Relaxed structures from a DFT study of these cases:
- an O vacancy with added H near the interface of amorphous SiO2 on amorphous InGaZnO4 (model 2)
- an O vacancy near the interface of amorphous SiO2 on amorphous InGaZnO4 (model 2)

They can include metastable forms and reference structures, such as a clean host or a free molecule. Learned potentials proposed many of the starting structures, and made any amorphous part.

A periodic cell (Ga20HIn20O149Si35Zn20, charge +2, net moment 1 μB), relaxed in HSE06:
245
Lattice="11 0 0 0 11 0 0 0 26.7144" pbc="T T T"
In 8.375 5.686 0.014
In 10.971 9.072 0.097
Zn 9.057 1.216 0.21
O 6.983 1.423 0.178
O 3.551 8.994 0.154
O 7.282 3.892 0.498
Zn 10.847 3.569 0.56
O 6.699 6.814 0.715
Zn 5.886 0.029 0.79
O 6.837 9.398 0.895
Ga 2.598 10.477 1.066
O 9.742 10.633 1.058
Zn 2.632 7.512 1.219
O 9.742 7.961 1.402
Zn 2.471 2.513 1.645
O 4.283 0.02 1.74
O 3.921 6.144 1.695
O 9.65 2.503 1.779
O 1.442 9.204 1.804
O 1.223 4.022 2.016
O 9.099 5.345 2.048
O 1.746 0.852 2.143
H 4.572 3.535 2.054
Zn 10.712 0.805 2.308
In 8.466 9.315 2.329
Zn 10.667 6.657 2.384
In 5.697 6.615 2.536
In 7.901 3.359 2.571
O 3.948 3.28 2.75
O 1.472 6.869 2.929
In 2.815 5.263 3.224
O 7.405 7.613 3.409
Ga 4.567 10.259 3.421
O 6.724 5.051 3.624
Ga 1.609 8.634 3.625
In 0.031 3.671 3.674
O 3.501 8.786 3.703
O 8.88 10.798 3.694
Ga 8.451 5.979 3.751
O 6.343 10.202 3.78
O 0.214 1.711 4.116
Zn 1.926 0.836 4.237
Zn 4.907 2.245 4.407
O 9.148 4.071 4.352
O 4.417 6.316 4.385
O 9.993 6.744 4.415
O 3.819 0.588 4.468
O 0.905 10.073 4.635
O 1.591 4.601 4.908
Ga 7.48 0.15 5.011
Zn 10.216 0.296 5.026
Zn 6.713 8.479 5.061
Ga 5.697 5.169 5.305
Ga 3.646 7.739 5.445
O 4.44 3.781 5.475
O 1.718 7.832 5.529
O 8.703 1.337 5.847
O 6.01 1.229 5.858
O 4.951 9.033 5.986
Ga 2.701 3.707 6.137
O 6.55 6.711 6.145
O 7.989 9.569 6.061
O 2.376 1.873 6.236
In 0.094 6.516 6.157
In 9.031 3.362 6.352
O 6.998 4.217 6.387
In 4.295 0.055 6.505
Ga 1.021 9.549 6.473
O 10.938 0.125 6.941
O 3.892 6.726 7.016
O 9.482 5.369 7.1
Zn 6.314 2.591 7.326
Ga 7.654 5.793 7.339
O 2.606 9.97 7.281
Ga 0.959 1.592 7.408
O 10.893 3.09 7.351
O 10.728 8.42 7.359
Zn 5.486 7.763 7.529
Ga 8.86 8.899 7.536
Zn 8.982 0.729 7.719
O 2.738 4.209 7.885
O 0.974 6.182 8.137
O 8.142 2.44 8.19
O 8.094 7.434 8.316
Ga 2.899 6.053 8.378
O 4.478 0.597 8.524
Zn 10.94 4.562 8.64
O 8.528 10.202 8.773
Zn 3.356 2.638 8.872
O 5.408 3.069 8.962
O 1.714 1.529 9.07
O 7.16 5.258 9.08
O 5.367 8.752 9.093
Ga 0.593 7.875 9.226
In 3.497 9.739 9.17
O 2.511 7.752 9.52
O 4.151 5.796 9.79
Ga 8.655 6.228 9.815
Ga 8.613 2.777 9.926
Ga 5.614 4.651 9.924
O 9.974 1.506 10.045
O 0.507 9.616 10.03
O 9.497 4.447 10.165
O 10.231 7.168 10.199
Zn 9.796 10.516 10.217
In 5.261 1.35 10.385
Ga 0.693 1.995 10.507
In 6.859 8.883 10.479
O 3.749 2.72 10.829
O 1.041 3.8 10.858
O 3.454 10.606 11.041
O 7.351 2.154 11.129
Ga 3.692 7.074 11.153
O 7.83 7.1 11.217
O 6.033 10.669 11.319
O 8.607 9.706 11.58
Ga 2.729 3.915 11.689
O 5.903 4.752 11.74
In 1.552 10.119 11.749
Zn 10.588 4.671 11.945
O 5.3 7.896 11.886
O 0.871 1.103 12.088
O 2.998 5.68 12.258
In 9.606 7.938 12.291
O 2.706 8.273 12.256
In 7.511 0.385 12.54
Zn 6.886 3.393 12.693
O 10.788 6.335 12.791
In 6.671 6.378 12.828
In 4.334 9.67 12.782
Zn 1.464 7.062 13.194
O 0.295 9.064 13.279
O 2.577 3.412 13.442
O 6.142 1.861 13.523
O 10.323 3.468 13.609
O 8.057 4.718 13.554
O 8.966 0.69 13.839
O 2.421 10.481 13.784
In 0.926 2.108 13.892
O 8.141 7.551 13.855
O 5.613 10.499 14.152
In 3.432 5.06 14.309
O 5.246 6.207 14.419
Si 1.115 9.851 14.479
Si 9.158 4.084 14.595
Si 5.587 0.997 14.788
O 0.146 0.064 14.98
O 2.156 6.512 15.073
Si 9.505 10.964 15.145
O 4.127 1.503 15.26
O 8.957 9.472 15.319
O 8.307 2.994 15.435
Si 8.15 8.09 15.384
O 4.013 8.23 15.614
O 1.622 2.448 15.729
Si 5.277 7.221 15.724
O 1.424 8.911 15.739
O 9.838 5.014 15.75
O 6.582 8.126 15.81
O 6.587 1.136 16.06
Si 2.508 7.768 16.06
Si 3.135 2.386 16.164
O 3.847 3.959 16.173
O 9.168 0.755 16.497
Si 7.978 1.837 16.507
O 8.858 7.226 16.522
O 5.055 6.199 16.954
Si 9.39 5.822 17.09
Si 4.638 4.719 17.44
O 2.53 7.51 17.631
O 3.142 1.916 17.69
O 5.918 3.87 17.827
O 8.223 5.05 17.89
O 7.971 2.407 18.01
O 10.544 6.148 18.167
O 0.735 0.763 18.446
Si 7.39 3.82 18.504
O 3.646 4.799 18.678
Si 2.009 1.742 18.822
Si 2.563 7.9 19.203
O 1.401 3.164 19.279
O 9.858 9.761 19.285
O 2.975 9.434 19.463
Si 10.848 0.03 19.6
Si 10.844 6.528 19.721
O 1.12 7.506 19.779
O 2.885 1.05 19.998
O 3.641 7.025 20.005
O 7.348 3.87 20.106
Si 3.788 5.438 20.168
O 9.917 1.106 20.396
O 9.682 7.406 20.446
O 0.114 5.129 20.508
Si 2.55 10.571 20.544
Si 9.287 8.966 20.622
Si 1.251 3.983 20.664
O 0.955 10.483 20.66
O 5.238 5.232 20.77
O 2.639 4.734 21.045
O 7.698 9.026 20.989
Si 6.5 4.447 21.355
Si 9.401 0.555 21.835
O 0.975 2.865 21.798
O 9.816 9.943 21.868
O 7.784 0.505 21.969
O 3.19 10.419 21.993
O 5.923 3.231 22.245
O 7.374 5.476 22.208
O 5.66 9.857 22.342
Si 7.251 9.975 22.252
O 10.059 1.48 22.983
Si 4.402 10.587 23.016
Si 0.47 2.252 23.185
O 4.839 1.1 23.352
O 9.63 4.934 23.385
O 8.884 7.353 23.393
Si 8.281 5.842 23.482
Si 5.325 2.606 23.577
O 7.827 9.651 23.747
O 1.417 1.218 24.025
O 4.003 3.386 24.162
O 0.949 6.001 24.247
O 0.489 3.461 24.25
Si 8.888 8.615 24.398
O 3.934 9.922 24.41
Si 10.796 4.885 24.467
O 6.464 2.735 24.74
O 3.225 7.35 24.783
O 7.544 5.566 24.865
O 10.285 9.191 24.896
Si 2.053 6.388 25.358
Si 4.026 8.636 25.365
O 5.604 8.288 25.464
Si 1.262 1.272 25.641
Si 3.496 3.556 25.671
O 8.197 8.062 25.802
O 2.762 4.972 25.883
O 10.259 4.927 26.026
O 10.866 1.841 26.236
O 2.45 2.368 26.233
Si 6.385 2.87 26.342
O 1.574 10.818 26.263
Si 6.771 8.166 26.539
O 1.296 7.154 26.564
O 4.79 3.227 26.666

A periodic cell (Ga20HIn20O149Si35Zn20, charge +1), relaxed in HSE06:
245
Lattice="11 0 0 0 11 0 0 0 26.7144" pbc="T T T"
O 6.894 1.357 0.089
In 8.288 5.548 0.057
O 3.515 9.064 0.118
In 10.937 9.13 0.1
Zn 8.954 1.223 0.231
O 7.2 3.808 0.551
Zn 10.609 3.596 0.691
O 6.714 6.79 0.714
Zn 5.826 10.979 0.759
O 6.784 9.357 0.939
Ga 2.564 10.54 1.073
O 9.69 10.656 1.059
Zn 2.641 7.586 1.217
O 9.79 8.031 1.448
Zn 2.319 2.611 1.62
O 3.945 6.256 1.701
O 4.258 0.013 1.755
O 9.427 2.438 1.827
O 1.453 9.245 1.814
H 4.407 3.677 1.921
O 1.057 4.085 2.019
O 9.22 5.36 1.982
O 1.698 0.908 2.131
Zn 10.638 0.855 2.327
Zn 10.723 6.633 2.289
In 8.454 9.313 2.351
O 3.783 3.441 2.621
In 5.731 6.633 2.557
In 7.589 2.912 2.832
O 1.494 6.912 2.932
In 2.827 5.317 3.214
O 7.473 7.579 3.416
Ga 4.594 10.284 3.438
O 6.725 5.064 3.618
Ga 1.621 8.672 3.623
In 10.983 3.753 3.739
Ga 8.489 5.848 3.665
O 3.507 8.826 3.743
O 8.908 10.797 3.72
O 6.372 10.148 3.806
O 0.242 1.773 4.132
Zn 1.987 0.905 4.194
Zn 5.287 2.213 4.272
O 9.052 3.97 4.343
O 3.908 0.68 4.437
O 4.42 6.319 4.412
O 10.066 6.53 4.395
O 0.949 10.118 4.646
O 1.627 4.611 4.936
Ga 7.506 0.111 5.045
Zn 10.268 0.329 5.022
Zn 6.746 8.437 5.061
Ga 5.725 5.141 5.278
O 4.526 3.692 5.372
Ga 3.661 7.759 5.447
O 1.72 7.848 5.535
O 8.736 1.311 5.87
O 6.074 1.132 5.976
O 4.971 9.042 5.999
Ga 2.805 3.651 6.061
In 0.159 6.466 6.136
O 8.04 9.518 6.067
O 2.405 1.834 6.243
O 6.55 6.692 6.17
In 9.024 3.345 6.361
O 7.001 4.199 6.426
In 4.28 0.094 6.48
Ga 1.04 9.547 6.47
O 10.952 0.111 6.967
O 3.886 6.764 7.035
O 9.495 5.356 7.133
O 10.897 3.08 7.348
O 2.623 9.97 7.281
Ga 0.972 1.591 7.4
Zn 6.335 2.549 7.352
Ga 7.658 5.778 7.352
O 10.766 8.396 7.383
Zn 5.496 7.778 7.519
Ga 8.902 8.869 7.544
Zn 8.993 0.698 7.723
O 2.845 4.17 7.816
O 1.013 6.145 8.145
O 8.17 2.415 8.214
O 8.113 7.424 8.341
Ga 2.929 5.995 8.355
O 4.454 0.614 8.535
Zn 10.901 4.567 8.608
Zn 3.384 2.603 8.847
O 8.543 10.168 8.795
O 5.454 3.04 9.002
O 1.714 1.537 9.072
O 7.175 5.253 9.105
O 5.389 8.752 9.1
Ga 0.626 7.857 9.22
In 3.519 9.733 9.154
O 2.54 7.749 9.538
O 4.15 5.759 9.796
Ga 8.678 6.224 9.819
Ga 8.632 2.769 9.941
Ga 5.63 4.634 9.936
O 0.537 9.601 10.043
O 9.991 1.5 10.086
O 9.512 4.442 10.18
O 10.267 7.15 10.207
Zn 9.839 10.513 10.211
In 5.248 1.325 10.399
In 6.92 8.899 10.436
Ga 0.713 2.002 10.514
O 3.745 2.71 10.826
O 1.056 3.799 10.891
O 3.49 10.604 11.039
Ga 3.698 7.079 11.128
O 7.381 2.158 11.158
O 7.862 7.112 11.22
O 6.071 10.66 11.325
O 8.648 9.713 11.584
Ga 2.753 3.921 11.686
O 5.906 4.75 11.759
In 1.586 10.12 11.752
Zn 10.605 4.681 11.945
O 5.316 7.884 11.87
O 0.902 1.102 12.093
O 3.007 5.69 12.256
In 9.632 7.94 12.29
O 2.731 8.278 12.267
In 7.561 0.401 12.518
Zn 6.895 3.393 12.706
O 10.803 6.335 12.814
In 6.683 6.391 12.814
In 4.376 9.658 12.764
Zn 1.486 7.065 13.187
O 0.314 9.068 13.284
O 2.617 3.415 13.446
O 6.161 1.846 13.527
O 10.338 3.467 13.618
O 8.07 4.721 13.566
O 2.44 10.488 13.789
O 8.98 0.69 13.858
In 0.955 2.118 13.883
O 8.156 7.559 13.858
O 5.612 10.482 14.17
In 3.463 5.074 14.296
O 5.271 6.219 14.424
Si 1.135 9.856 14.481
Si 9.17 4.08 14.599
Si 5.602 0.983 14.789
O 0.165 0.062 14.994
O 2.18 6.513 15.074
Si 9.526 10.964 15.159
O 4.147 1.504 15.266
O 8.979 9.471 15.339
O 8.314 2.993 15.44
Si 8.169 8.091 15.387
O 4.035 8.231 15.632
O 1.639 2.454 15.724
Si 5.299 7.225 15.732
O 1.446 8.914 15.742
O 9.849 5.002 15.763
O 6.604 8.131 15.825
O 6.601 1.125 16.064
Si 2.526 7.769 16.06
Si 3.154 2.395 16.157
O 3.87 3.966 16.166
O 9.184 0.758 16.51
Si 7.987 1.835 16.512
O 8.874 7.22 16.523
O 5.084 6.198 16.96
Si 9.394 5.814 17.095
Si 4.645 4.723 17.441
O 2.538 7.504 17.632
O 3.152 1.935 17.687
O 5.912 3.867 17.858
O 8.218 5.049 17.892
O 7.971 2.408 18.014
O 10.545 6.134 18.178
O 0.744 0.766 18.423
Si 7.392 3.819 18.519
O 3.63 4.819 18.66
Si 2.012 1.75 18.81
Si 2.562 7.903 19.201
O 1.399 3.167 19.275
O 9.863 9.758 19.259
O 2.976 9.438 19.453
Si 10.847 0.033 19.571
Si 10.848 6.528 19.728
O 1.117 7.514 19.772
O 2.886 1.054 19.984
O 3.631 7.029 20.014
O 7.364 3.871 20.122
Si 3.788 5.441 20.157
O 9.912 1.116 20.35
O 9.686 7.412 20.444
O 0.128 5.134 20.518
Si 2.546 10.576 20.532
Si 9.287 8.975 20.603
O 0.95 10.488 20.636
Si 1.258 3.978 20.668
O 5.253 5.242 20.722
O 2.653 4.722 21.039
O 7.697 9.029 20.958
Si 6.492 4.457 21.357
Si 9.379 0.577 21.79
O 0.98 2.854 21.793
O 9.808 9.968 21.834
O 7.762 0.516 21.9
O 3.177 10.424 21.982
O 5.875 3.252 22.231
O 7.344 5.491 22.222
Si 7.242 9.987 22.215
O 5.65 9.868 22.289
O 10.009 1.521 22.932
Si 4.403 10.592 22.992
Si 0.429 2.263 23.178
O 4.832 1.107 23.322
O 9.594 4.96 23.394
O 8.839 7.38 23.394
Si 8.248 5.867 23.504
Si 5.282 2.622 23.568
O 7.82 9.688 23.709
O 1.323 1.211 24.044
O 3.936 3.371 24.136
O 0.454 3.477 24.227
O 0.903 6.012 24.283
Si 8.863 8.649 24.399
O 3.954 9.914 24.378
Si 10.752 4.889 24.49
O 6.416 2.776 24.725
O 3.182 7.369 24.784
O 7.502 5.598 24.88
O 10.271 9.213 24.878
Si 2.02 6.401 25.382
Si 4.007 8.643 25.358
O 5.575 8.26 25.488
Si 1.161 1.31 25.664
Si 3.436 3.551 25.652
O 8.173 8.137 25.802
O 2.75 4.987 25.878
O 10.192 4.902 26.026
O 2.362 2.397 26.215
O 10.773 1.883 26.265
Si 6.32 2.84 26.339
O 1.499 10.856 26.283
O 4.722 3.196 26.633
O 1.281 7.166 26.595
Si 6.759 8.149 26.551

A periodic cell (Ga20HIn20O149Si35Zn20, charge +1), relaxed in HSE06:
245
Lattice="11 0 0 0 11 0 0 0 26.7144" pbc="T T T"
In 0.008 8.977 0.035
In 8.411 5.643 0.122
Zn 9.065 1.167 0.199
O 6.974 1.382 0.152
O 3.555 8.932 0.153
Zn 10.833 3.495 0.628
O 7.258 3.855 0.587
O 6.74 6.816 0.74
Zn 5.845 0.012 0.777
O 6.783 9.373 0.876
O 9.745 10.521 0.923
Ga 2.551 10.424 1.069
Zn 2.66 7.421 1.25
O 9.785 7.811 1.317
O 4.217 0.05 1.691
Zn 2.393 2.446 1.703
O 9.605 2.438 1.774
O 3.969 6.102 1.783
O 1.442 9.111 1.787
H 4.498 3.515 1.929
O 1.617 0.783 2.132
O 1.175 3.961 2.101
O 9.107 5.301 2.118
In 8.52 9.221 2.185
Zn 10.565 0.715 2.38
Zn 10.722 6.578 2.412
In 5.738 6.724 2.576
O 3.919 3.248 2.659
In 7.841 3.275 2.675
O 1.536 6.799 2.975
In 2.935 5.241 3.405
O 7.455 7.747 3.435
Ga 4.515 10.405 3.425
O 8.938 10.841 3.444
Ga 1.615 8.585 3.631
In 10.989 3.59 3.749
O 6.732 5.138 3.66
O 3.486 8.915 3.735
O 6.317 10.466 3.727
Ga 8.461 6.001 3.8
Ga 7.456 0.943 4.045
Zn 1.768 0.734 4.203
O 0.08 1.631 4.247
O 3.676 0.701 4.417
Zn 4.767 2.398 4.404
O 9.116 4.082 4.413
O 4.508 6.555 4.394
O 10.028 6.758 4.416
O 0.794 9.978 4.593
O 1.43 4.666 5.042
Zn 9.966 0.074 5.139
Zn 6.896 8.887 5.058
O 4.16 4.106 5.166
Ga 5.676 5.352 5.328
O 1.779 7.833 5.54
Ga 3.72 7.919 5.478
O 8.431 1.371 5.622
O 5.67 1.593 5.963
O 5.052 9.22 5.968
In 0.202 6.393 6.1
O 6.667 6.86 6.132
O 8.364 9.634 6.111
Ga 2.616 3.733 6.189
O 2.357 1.906 6.342
In 8.95 3.301 6.377
O 6.867 4.322 6.421
In 4.175 0.249 6.502
Ga 1.034 9.522 6.451
O 10.936 0.043 6.897
O 3.981 6.823 7.015
O 9.468 5.337 7.09
O 2.643 9.956 7.234
Zn 8.14 0.431 7.329
O 10.832 3.074 7.339
Ga 7.669 5.85 7.338
Ga 0.843 1.545 7.411
Zn 6.159 2.763 7.405
O 10.842 8.361 7.44
Zn 5.596 7.89 7.461
Ga 9.019 8.835 7.604
O 2.907 4.232 7.898
O 8.033 2.301 8.119
O 1.034 6.11 8.108
Ga 2.971 6.09 8.355
O 8.165 7.425 8.382
O 4.429 0.642 8.582
Zn 10.881 4.576 8.599
O 8.39 10.146 8.793
Zn 3.306 2.591 8.9
O 1.628 1.535 9.072
O 5.389 3.099 9.108
O 7.17 5.263 9.079
O 5.409 8.777 9.079
In 3.536 9.736 9.139
Ga 0.627 7.847 9.22
O 2.53 7.77 9.488
Ga 8.586 2.71 9.838
O 4.176 5.839 9.81
Ga 8.68 6.195 9.836
Ga 5.637 4.71 9.964
O 9.956 1.522 10.136
O 9.475 4.396 10.127
O 0.473 9.589 10.055
Zn 9.801 10.578 10.088
O 10.298 7.083 10.211
In 6.97 8.945 10.38
In 5.217 1.35 10.454
Ga 0.676 2.015 10.547
O 3.636 2.637 10.878
O 1.026 3.81 10.914
O 3.467 10.582 11.033
O 7.352 2.161 11.118
Ga 3.714 7.084 11.169
O 7.863 7.126 11.212
O 6.063 10.662 11.326
O 8.674 9.735 11.546
Ga 2.716 3.916 11.721
In 1.557 10.123 11.74
O 5.909 4.778 11.783
Zn 10.569 4.681 11.941
O 5.312 7.896 11.893
O 0.895 1.105 12.115
O 2.702 8.269 12.246
O 3.01 5.683 12.27
In 9.638 7.959 12.269
In 7.585 0.411 12.477
Zn 6.916 3.403 12.688
O 10.776 6.333 12.822
In 6.689 6.426 12.825
In 4.371 9.667 12.756
Zn 1.462 7.064 13.191
O 0.313 9.058 13.298
O 6.178 1.848 13.505
O 2.593 3.434 13.486
O 10.332 3.46 13.625
O 8.079 4.732 13.563
O 2.443 10.476 13.781
O 8.963 0.677 13.866
In 0.947 2.116 13.908
O 8.164 7.586 13.86
O 5.597 10.487 14.172
In 3.465 5.091 14.311
O 5.275 6.23 14.441
Si 1.14 9.856 14.482
Si 9.171 4.086 14.602
Si 5.613 0.991 14.771
O 0.166 0.067 14.987
O 2.179 6.532 15.084
O 4.162 1.533 15.247
Si 9.527 10.963 15.163
O 8.305 3.01 15.448
Si 8.176 8.095 15.396
O 8.996 9.47 15.376
Si 5.303 7.238 15.747
O 4.038 8.244 15.653
O 1.645 2.438 15.751
O 9.861 4.998 15.768
O 6.611 8.139 15.837
O 1.452 8.932 15.759
O 6.606 1.129 16.053
Si 2.529 7.783 16.075
Si 3.167 2.399 16.157
O 3.872 3.977 16.181
O 9.195 0.774 16.507
Si 7.989 1.839 16.508
O 8.867 7.205 16.529
O 5.081 6.212 16.978
Si 9.414 5.811 17.101
Si 4.66 4.729 17.448
O 2.54 7.514 17.648
O 3.188 1.925 17.686
O 5.941 3.886 17.847
O 8.265 5.038 17.932
O 7.972 2.398 18.019
O 10.58 6.147 18.166
O 0.782 0.748 18.434
Si 7.41 3.813 18.527
O 3.664 4.795 18.687
Si 2.05 1.736 18.809
Si 2.589 7.888 19.222
O 1.427 3.149 19.279
O 9.911 9.742 19.264
O 3.005 9.42 19.494
Si 10.887 0.021 19.585
Si 10.871 6.511 19.724
O 1.152 7.482 19.808
O 2.928 1.044 19.984
O 3.672 7.011 20.018
O 7.358 3.852 20.133
Si 3.804 5.423 20.181
O 9.941 1.095 20.365
O 9.704 7.393 20.437
O 0.123 5.104 20.505
Si 9.315 8.956 20.595
Si 2.585 10.576 20.554
Si 1.266 3.962 20.666
O 0.988 10.496 20.665
O 5.245 5.197 20.799
O 7.722 9.021 20.948
O 2.646 4.725 21.05
Si 6.493 4.392 21.389
Si 9.416 0.545 21.803
O 0.994 2.839 21.796
O 9.838 9.934 21.836
O 7.798 0.494 21.919
O 3.225 10.457 22.006
O 5.9 3.156 22.243
Si 7.273 9.964 22.217
O 7.336 5.392 22.301
O 5.682 9.831 22.319
O 10.067 1.462 22.957
Si 4.44 10.552 23.036
Si 0.482 2.222 23.183
O 4.919 1.036 23.445
O 9.613 4.902 23.44
O 8.82 7.319 23.379
Si 5.348 2.568 23.615
Si 8.262 5.802 23.551
O 7.869 9.658 23.704
O 1.419 1.181 24.021
O 4 3.317 24.177
O 0.493 3.425 24.246
O 0.939 5.951 24.27
Si 8.893 8.592 24.372
O 3.946 9.847 24.396
Si 10.789 4.834 24.512
O 6.49 2.782 24.762
O 3.219 7.292 24.766
O 10.335 9.085 24.824
O 7.574 5.569 24.965
Si 2.063 6.326 25.364
O 5.596 8.195 25.441
Si 4.022 8.569 25.366
Si 1.257 1.225 25.641
Si 3.493 3.491 25.69
O 8.193 8.123 25.79
O 2.776 4.917 25.889
O 10.272 4.858 26.072
O 10.862 1.8 26.217
O 2.441 2.314 26.245
O 1.58 10.76 26.235
Si 6.396 2.853 26.375
Si 6.765 8.138 26.517
O 1.328 7.09 26.579
O 4.792 3.181 26.675
